Relaxed crystal structures

Zn2Sn3O8 (C2/m), relaxed in r2SCANh:
{"group": "C2/m", "cell": {"a": 10.144, "b": 6.292, "c": 5.379, "beta": 111.92}, "sites": [["Zn", "4i", 0.3288, 0, 0.8687], ["Sn", "2a", 0, 0, 0], ["Sn", "4h", 0, 0.262, 0.5], ["O", "4i", 0.1144, 0, 0.7413], ["O", "4i", 0.3829, 0, 0.2629], ["O", "8j", 0.11, 0.2365, 0.2535]]}

Zn2Ti3O8 (C2/m), relaxed in r2SCANh:
{"group": "C2/m", "cell": {"a": 10.184, "b": 5.983, "c": 5.061, "beta": 111.54}, "sites": [["Zn", "4i", 0.3155, 0, 0.8452], ["Ti", "2a", 0, 0, 0], ["Ti", "4h", 0, 0.2661, 0.5], ["O", "4i", 0.1108, 0, 0.7497], ["O", "4i", 0.3901, 0, 0.275], ["O", "8j", 0.1057, 0.2317, 0.2575]]}

Mg2Ti3O8 (C2/m), relaxed in r2SCANh:
{"group": "C2/m", "cell": {"a": 11.438, "b": 5.909, "c": 4.921, "beta": 122.68}, "sites": [["Mg", "4i", 0.2765, 0, 0.7042], ["Ti", "2a", 0, 0, 0], ["Ti", "4h", 0, 0.267, 0.5], ["O", "4i", 0.1074, 0, 0.7984], ["O", "4i", 0.3948, 0, 0.2093], ["O", "8j", 0.1149, 0.2253, 0.3262]]}

Mg2Ti3O8 (P31c), relaxed in r2SCANh:
{"group": "P31c", "cell": {"a": 5.907, "c": 9.351}, "sites": [["Mg", "2b", "1/3", "2/3", 0], ["Mg", "2b", "1/3", "2/3", 0.3962], ["Ti", "6c", 0.1846, 0.8593, 0.6754], ["O", "2a", 0, 0, 0.0693], ["O", "2b", "1/3", "2/3", 0.7864], ["O", "6c", 0.1602, 0.8326, 0.2743], ["O", "6c", 0.4864, 0.5229, 0.5522]]}

Zn2Ti3O8 (R32), relaxed in r2SCANh:
{"group": "R32", "cell": {"a": 5.952, "c": 14.123}, "sites": [["Zn", "6c", 0, 0, 0.1156], ["Ti", "9d", 0.4824, 0, 0], ["O", "6c", 0, 0, 0.2572], ["O", "18f", 0.1771, 0.8218, 0.0697]]}

Zn2Ti3O8 (P31c), relaxed in r2SCANh:
{"group": "P31c", "cell": {"a": 5.907, "c": 9.342}, "sites": [["Zn", "2b", "1/3", "2/3", 0], ["Zn", "2b", "1/3", "2/3", 0.3906], ["Ti", "6c", 0.1817, 0.8571, 0.676], ["O", "2a", 0, 0, 0.0697], ["O", "2b", "1/3", "2/3", 0.7855], ["O", "6c", 0.1584, 0.8337, 0.2755], ["O", "6c", 0.4856, 0.5201, 0.5534]]}

Mg2Ti3O8 (Pmn21), relaxed in r2SCANh:
{"group": "Pmn2_1", "cell": {"a": 5.961, "b": 5.014, "c": 9.398}, "sites": [["Mg", "2a", 0, 0.8175, 0.22], ["Mg", "2a", 0, 0.8397, 0.8153], ["Ti", "2a", 0, 0.1852, 0.4953], ["Ti", "4b", 0.2342, 0.3292, -0.0016], ["O", "2a", 0, 0.1717, 0.103], ["O", "2a", 0, 0.8452, 0.6063], ["O", "4b", 0.2608, 0.6578, 0.0982], ["O", "2a", 0, 0.4669, 0.885], ["O", "2a", 0, 0.5107, 0.3862], ["O", "4b", 0.2801, 0.019, 0.874]]}

Be2Ti3O8 (C2/m), relaxed in r2SCANh:
{"group": "C2/m", "cell": {"a": 9.143, "b": 5.783, "c": 4.921, "beta": 110.88}, "sites": [["Be", "4i", 0.3232, 0, 0.8688], ["Ti", "2a", 0, 0, 0], ["Ti", "4h", 0, 0.2681, 0.5], ["O", "4i", 0.1253, 0, 0.7462], ["O", "4i", 0.3829, 0, 0.2463], ["O", "8j", 0.117, 0.2539, 0.2414]]}

Mg2Ti3O8 (C2/m), relaxed in r2SCANh:
{"group": "C2/m", "cell": {"a": 12.593, "b": 5.849, "c": 5.021, "beta": 129.9}, "sites": [["Mg", "4i", 0.2888, 0, 0.6672], ["Ti", "2a", 0, 0, 0], ["Ti", "4h", 0, 0.2606, 0.5], ["O", "4i", 0.1013, 0, 0.8359], ["O", "4i", 0.3958, 0, 0.1791], ["O", "8j", 0.1175, 0.2272, 0.3685]]}
